Relaxed structures: R-3c Cr2O3(0001) on F-43m CdS(111)B

3 cells of Cr2O3(0001) on 4 of CdS(111)B, with [1-100] along [10-1]; the film is strained by −3.2% and −3.2% in the plane and +2.3% along its normal. The learned potential PET-MAD placed the film on the substrate, for up to three pairs of terminations. DFT then relaxed up to 6 Å on each side of the interface, with the rest of the substrate held and the rest of the film rigid, and the same atoms of each slab alone.

The interface (28 Cd, 48 Cr, 72 O and 28 S atoms), relaxed in r2SCAN+rVV10:
176
Lattice="8.2902 0 0 4.1451 7.1795 0 0 0 53.76" pbc="T T F"
Cd 8.303 2.574 6.934
Cd 6.391 5.914 6.934
Cd 10.241 5.922 6.936
S 4.167 0.237 7.031
S 2.272 3.5 7.025
S 6.047 3.499 7.02
S 0.025 0.014 7.064
Cd 0.013 0.009 9.635
Cd 4.156 0.038 9.56
Cd 2.108 3.583 9.553
Cd 6.196 3.582 9.55
S 6.23 1.205 10.45
S 4.154 4.795 10.45
S 8.297 4.792 10.408
S 2.083 1.206 10.451
Cd 2.072 1.197 12.969
Cd 6.218 1.197 12.969
Cd 4.145 4.786 12.969
Cd 8.29 4.786 12.969
S 4.145 2.393 13.815
S 8.29 2.393 13.815
S 6.218 5.983 13.815
S 10.363 5.983 13.815
Cd 4.145 2.393 16.353
Cd 8.29 2.393 16.353
Cd 6.218 5.983 16.353
Cd 10.363 5.983 16.353
S 0 0 17.199
S 4.145 0 17.199
S 2.073 3.59 17.199
S 6.218 3.59 17.199
Cd 0 0 19.738
Cd 4.145 0 19.738
Cd 2.073 3.59 19.738
Cd 6.218 3.59 19.738
S 2.072 1.197 20.584
S 6.218 1.197 20.584
S 4.145 4.786 20.584
S 8.29 4.786 20.584
Cd 2.072 1.197 23.122
Cd 6.218 1.197 23.122
Cd 4.145 4.786 23.122
Cd 8.29 4.786 23.122
S 4.127 2.371 23.879
S 8.315 2.388 23.882
S 6.206 6.007 23.88
S 10.361 5.982 24.017
Cd 4.057 2.158 26.383
Cd 8.523 2.433 26.388
Cd 6.056 6.165 26.385
S 6.21 3.586 26.527
Cd 10.359 5.979 26.572
S 8.216 0.147 27.426
S 2.234 3.568 27.422
S 8.185 7.037 27.424
Cd 6.204 3.582 28.861
Cr 7.705 1.014 29.696
Cr 3.23 3.567 29.696
Cr 7.679 6.167 29.696
O 3.437 1.921 30.386
O 6.304 2.035 30.436
O 9.027 2.016 30.386
O 4.815 4.27 30.436
O 7.495 4.443 30.436
O 10.216 4.501 30.443
O 11.694 6.598 30.443
O 6.15 6.81 30.386
O 9.139 6.829 30.444
Cr 4.856 1.228 31.469
Cr 8.918 3.592 31.468
Cr 4.84 5.928 31.469
Cr 2.059 1.189 31.601
Cr 6.205 3.583 31.739
Cr 10.35 5.976 31.692
O 0.697 0.294 32.716
O 3.516 0.458 32.716
O 1.965 2.817 32.716
O 6.128 0.433 32.761
O 4.841 2.706 32.776
O 7.645 2.84 32.776
O 8.97 5.091 32.761
O 3.515 5.223 32.761
O 6.127 5.202 32.776
Cr 7.593 1.179 33.753
Cr 3.428 3.582 33.753
Cr 7.592 5.987 33.753
Cr 4.816 1.188 34.079
Cr 8.972 3.578 34.079
Cr 4.825 5.982 34.079
O 6.298 1.934 35.085
O 8.875 1.933 35.086
O 3.44 2.094 35.085
O 4.73 4.326 35.086
O 10.443 4.327 35.085
O 7.585 4.487 35.085
O 6.298 6.72 35.085
O 8.875 6.72 35.086
O 11.73 6.88 35.085
Cr 2.06 1.19 36.084
Cr 6.205 3.583 36.084
Cr 10.35 5.976 36.084
Cr 7.587 1.19 36.411
Cr 3.442 3.583 36.411
Cr 7.587 5.976 36.411
O 6.206 0.285 37.409
O 0.77 0.446 37.409
O 3.348 0.445 37.409
O 2.061 2.678 37.409
O 4.915 2.839 37.409
O 7.493 2.838 37.409
O 6.206 5.072 37.409
O 3.348 5.231 37.409
O 9.061 5.232 37.409
Cr 4.823 1.189 38.406
Cr 8.968 3.583 38.406
Cr 4.823 5.976 38.406
Cr 2.059 1.19 38.737
Cr 6.205 3.583 38.737
Cr 10.35 5.976 38.737
O 3.534 1.934 39.732
O 6.112 1.933 39.733
O 8.966 2.094 39.732
O 7.679 4.327 39.732
O 10.257 4.326 39.733
O 4.822 4.487 39.732
O 6.112 6.72 39.733
O 11.824 6.72 39.732
O 8.966 6.88 39.732
Cr 7.586 1.19 40.731
Cr 3.441 3.583 40.731
Cr 7.586 5.976 40.731
Cr 4.823 1.19 41.059
Cr 8.969 3.583 41.059
Cr 4.824 5.976 41.059
O 3.442 0.285 42.056
O 0.585 0.445 42.056
O 6.297 0.446 42.056
O 7.588 2.678 42.056
O 2.152 2.839 42.056
O 4.73 2.838 42.056
O 3.442 5.072 42.056
O 6.297 5.232 42.056
O 8.875 5.231 42.056
Cr 2.059 1.189 42.953
Cr 6.204 3.582 42.953
Cr 10.349 5.975 42.953
Cr 7.586 1.19 43.48
Cr 3.441 3.583 43.48
Cr 7.586 5.976 43.48
O 3.353 1.924 44.376
O 9.068 1.942 44.375
O 6.193 2.096 44.374
O 4.923 4.335 44.375
O 7.498 4.317 44.376
O 10.338 4.489 44.374
O 9.068 6.729 44.375
O 11.643 6.71 44.376
O 6.193 6.883 44.374
Cr 4.823 1.19 45.41
Cr 8.968 3.583 45.41
Cr 4.823 5.976 45.41
Cr 2.06 1.191 45.723
Cr 6.205 3.584 45.723
Cr 10.35 5.977 45.723
O 0.767 0.273 46.702
O 6.056 0.377 46.702
O 3.501 0.529 46.701
O 4.913 2.666 46.702
O 1.911 2.77 46.702
O 7.646 2.922 46.701
O 9.058 5.059 46.702
O 6.056 5.163 46.702
O 3.501 5.316 46.701
Cr 7.587 1.19 46.934
Cr 3.442 3.583 46.934
Cr 7.587 5.976 46.934

The strained slab of R-3c Cr2O3(0001) alone (48 Cr and 72 O atoms), relaxed in r2SCAN+rVV10:
120
Lattice="8.2902 0 0 4.1451 7.1795 0 0 0 30.24" pbc="T T F"
Cr 7.588 1.187 6.409
Cr 3.443 3.58 6.409
Cr 7.588 5.973 6.409
O 3.402 1.895 6.956
O 9.068 1.995 6.956
O 6.148 2.065 6.955
O 7.547 4.288 6.956
O 4.923 4.388 6.956
O 10.293 4.458 6.955
O 11.692 6.681 6.956
O 9.068 6.782 6.956
O 6.148 6.852 6.955
Cr 4.824 1.187 8.026
Cr 8.969 3.581 8.026
Cr 4.824 5.974 8.026
Cr 2.061 1.187 8.204
Cr 6.206 3.581 8.204
Cr 10.351 5.974 8.204
O 0.691 0.308 9.297
O 3.507 0.442 9.297
O 6.128 0.419 9.298
O 4.836 2.702 9.297
O 1.983 2.812 9.298
O 7.652 2.835 9.297
O 8.981 5.095 9.297
O 3.507 5.228 9.297
O 6.128 5.205 9.298
Cr 7.587 1.188 10.305
Cr 3.442 3.581 10.305
Cr 7.587 5.974 10.305
Cr 4.823 1.188 10.626
Cr 8.968 3.581 10.626
Cr 4.823 5.975 10.626
O 6.298 1.933 11.634
O 8.876 1.932 11.635
O 3.44 2.093 11.634
O 4.731 4.325 11.635
O 10.443 4.326 11.634
O 7.585 4.486 11.634
O 6.298 6.719 11.634
O 8.876 6.719 11.635
O 11.73 6.879 11.634
Cr 2.06 1.189 12.633
Cr 6.205 3.582 12.633
Cr 10.35 5.975 12.633
Cr 7.587 1.189 12.96
Cr 3.442 3.582 12.96
Cr 7.587 5.975 12.96
O 6.206 0.284 13.958
O 0.771 0.445 13.958
O 3.348 0.444 13.958
O 2.061 2.678 13.958
O 4.916 2.838 13.958
O 7.494 2.837 13.958
O 6.206 5.071 13.958
O 3.348 5.23 13.958
O 9.061 5.231 13.958
Cr 4.823 1.188 14.955
Cr 8.968 3.582 14.955
Cr 4.823 5.975 14.955
Cr 2.06 1.189 15.286
Cr 6.205 3.582 15.286
Cr 10.35 5.975 15.286
O 3.535 1.933 16.281
O 6.112 1.932 16.282
O 8.967 2.093 16.281
O 7.68 4.326 16.281
O 10.258 4.325 16.282
O 4.822 4.486 16.281
O 6.112 6.719 16.282
O 11.825 6.719 16.281
O 8.967 6.879 16.281
Cr 7.587 1.189 17.28
Cr 3.442 3.582 17.28
Cr 7.587 5.975 17.28
Cr 4.824 1.189 17.607
Cr 8.969 3.582 17.607
Cr 4.824 5.975 17.607
O 3.443 0.284 18.605
O 0.585 0.444 18.605
O 6.298 0.445 18.605
O 7.588 2.678 18.605
O 2.153 2.838 18.605
O 4.73 2.837 18.605
O 3.443 5.071 18.605
O 6.298 5.231 18.605
O 8.875 5.23 18.605
Cr 2.059 1.188 19.502
Cr 6.204 3.581 19.502
Cr 10.35 5.974 19.502
Cr 7.586 1.189 20.029
Cr 3.441 3.582 20.029
Cr 7.586 5.975 20.029
O 3.353 1.923 20.925
O 9.068 1.941 20.924
O 6.194 2.095 20.923
O 4.923 4.335 20.924
O 7.498 4.316 20.925
O 10.339 4.489 20.923
O 9.068 6.728 20.924
O 11.643 6.709 20.925
O 6.194 6.882 20.923
Cr 4.824 1.189 21.959
Cr 8.969 3.582 21.959
Cr 4.824 5.975 21.959
Cr 2.06 1.19 22.273
Cr 6.205 3.583 22.273
Cr 10.351 5.976 22.273
O 3.502 0.528 23.25
O 7.647 2.922 23.25
O 3.502 5.315 23.25
O 0.768 0.272 23.25
O 6.057 0.376 23.25
O 4.913 2.665 23.25
O 1.912 2.769 23.25
O 9.058 5.058 23.25
O 6.057 5.162 23.25
Cr 7.588 1.189 23.483
Cr 3.443 3.582 23.483
Cr 7.588 5.975 23.483

The interface (28 Cd, 48 Cr, 72 O and 28 S atoms), relaxed in r2SCAN+rVV10:
176
Lattice="8.2902 0 0 4.1451 7.1795 0 0 0 56" pbc="T T F"
S 10.378 5.998 7.039
Cd 10.381 3.837 8.534
Cd 8.52 7.063 8.516
Cd 12.243 7.073 8.5
S 2.08 1.205 9.124
Cd 6.222 3.586 9.522
S 6.234 1.19 9.696
S 4.164 4.809 9.72
S 8.297 4.798 9.695
Cd 2.069 1.193 11.81
Cd 6.217 1.194 12.209
Cd 4.143 4.784 12.227
Cd 8.292 4.792 12.21
S 4.145 2.393 12.957
S 8.29 2.393 12.957
S 6.218 5.983 12.957
S 10.363 5.983 12.957
Cd 4.145 2.393 15.495
Cd 8.29 2.393 15.495
Cd 6.218 5.983 15.495
Cd 10.363 5.983 15.495
S 0 0 16.342
S 4.145 0 16.342
S 2.073 3.59 16.342
S 6.218 3.59 16.342
Cd 0 0 18.88
Cd 4.145 0 18.88
Cd 2.073 3.59 18.88
Cd 6.218 3.59 18.88
S 2.072 1.197 19.726
S 6.218 1.197 19.726
S 4.145 4.786 19.726
S 8.29 4.786 19.726
Cd 2.072 1.197 22.264
Cd 6.218 1.197 22.264
Cd 4.145 4.786 22.264
Cd 8.29 4.786 22.264
S 4.145 2.393 23.11
S 8.29 2.393 23.11
S 6.218 5.983 23.11
S 10.363 5.983 23.11
Cd 4.098 2.05 25.592
Cd 8.246 2.445 25.627
Cd 6.191 5.931 25.645
Cd 10.219 6.026 25.595
S 2.121 3.545 26.299
S 6.073 3.477 26.337
S 8.231 0.027 26.404
S 8.185 6.995 26.647
Cd 10.425 3.93 28.719
Cd 11.601 7.07 28.728
Cd 5.805 3.097 28.777
S 5.322 0.717 29.612
S 8.158 3.661 29.672
S 4.226 4.894 29.674
Cd 7.777 5.847 30.807
Cr 5.036 1.024 31.926
Cr 8.914 3.114 31.914
Cr 4.656 5.644 31.954
O 3.501 0.053 32.537
O 7.408 2.341 32.543
O 6.25 4.936 32.525
O 0.665 0.147 32.575
O 8.889 4.843 32.583
O 10.474 7.142 32.581
O 2.113 2.456 32.651
O 4.706 2.59 32.661
O 3.315 4.732 32.655
Cr 2.08 0.842 33.634
Cr 6.175 3.306 33.636
Cr 10.291 5.612 33.67
Cr 7.566 0.845 33.815
Cr 7.568 5.657 33.846
Cr 3.393 3.248 33.887
O 3.341 1.613 34.946
O 9.024 1.588 34.904
O 6.191 1.758 34.895
O 4.866 4.009 34.937
O 7.484 4.032 34.914
O 8.994 6.388 34.936
O 11.616 6.404 34.922
O 6.202 6.517 34.921
O 10.317 4.126 34.965
Cr 4.805 0.861 35.931
Cr 8.933 3.236 35.931
Cr 4.793 5.649 35.931
Cr 6.177 3.25 36.249
Cr 2.031 0.852 36.253
Cr 10.32 5.644 36.262
O 3.506 0.111 37.262
O 6.084 0.112 37.263
O 4.793 2.344 37.262
O 1.939 2.505 37.263
O 7.651 2.504 37.262
O 8.938 4.737 37.262
O 3.506 4.897 37.262
O 6.084 4.898 37.263
O 4.793 7.131 37.262
Cr 7.558 0.855 38.261
Cr 3.413 3.248 38.261
Cr 7.558 5.642 38.261
Cr 4.795 0.855 38.588
Cr 8.94 3.248 38.588
Cr 4.795 5.641 38.588
O 6.269 1.599 39.586
O 8.847 1.6 39.586
O 3.414 1.76 39.586
O 4.701 3.993 39.586
O 10.414 3.992 39.586
O 7.559 4.153 39.586
O 6.269 6.385 39.586
O 8.846 6.386 39.586
O 11.704 6.546 39.586
Cr 2.031 0.856 40.583
Cr 6.176 3.249 40.583
Cr 10.321 5.642 40.583
Cr 7.558 0.855 40.914
Cr 3.413 3.248 40.914
Cr 7.558 5.642 40.914
O 0.743 0.111 41.909
O 3.32 0.112 41.91
O 2.03 2.344 41.909
O 4.888 2.504 41.909
O 7.465 2.505 41.91
O 6.175 4.737 41.909
O 3.32 4.898 41.91
O 9.033 4.897 41.909
O 10.32 7.131 41.909
Cr 4.795 0.855 42.908
Cr 8.94 3.248 42.908
Cr 4.795 5.642 42.908
Cr 2.032 0.855 43.235
Cr 6.177 3.248 43.235
Cr 10.322 5.641 43.235
O 3.506 1.599 44.233
O 6.083 1.6 44.233
O 8.941 1.76 44.233
O 7.651 3.992 44.233
O 10.228 3.993 44.233
O 4.796 4.153 44.233
O 6.083 6.386 44.233
O 11.796 6.385 44.233
O 8.941 6.546 44.233
Cr 7.557 0.856 45.13
Cr 3.412 3.249 45.13
Cr 7.557 5.642 45.13
Cr 4.794 0.855 45.657
Cr 8.939 3.248 45.657
Cr 4.794 5.642 45.657
O 0.561 0.121 46.553
O 6.276 0.103 46.552
O 7.547 2.342 46.551
O 2.131 2.496 46.552
O 4.706 2.514 46.553
O 3.402 4.735 46.551
O 6.276 4.889 46.552
O 8.851 4.907 46.553
O 7.547 7.128 46.551
Cr 2.032 0.855 47.587
Cr 6.177 3.248 47.587
Cr 10.322 5.641 47.587
Cr 7.559 0.854 47.9
Cr 3.413 3.247 47.9
Cr 7.558 5.64 47.9
O 9 1.516 48.878
O 3.265 1.668 48.879
O 6.266 1.772 48.879
O 4.855 3.909 48.878
O 7.41 4.061 48.879
O 10.411 4.165 48.879
O 9 6.302 48.878
O 11.555 6.454 48.879
O 6.266 6.559 48.879
Cr 4.796 0.855 49.111
Cr 8.941 3.248 49.111
Cr 4.796 5.642 49.111
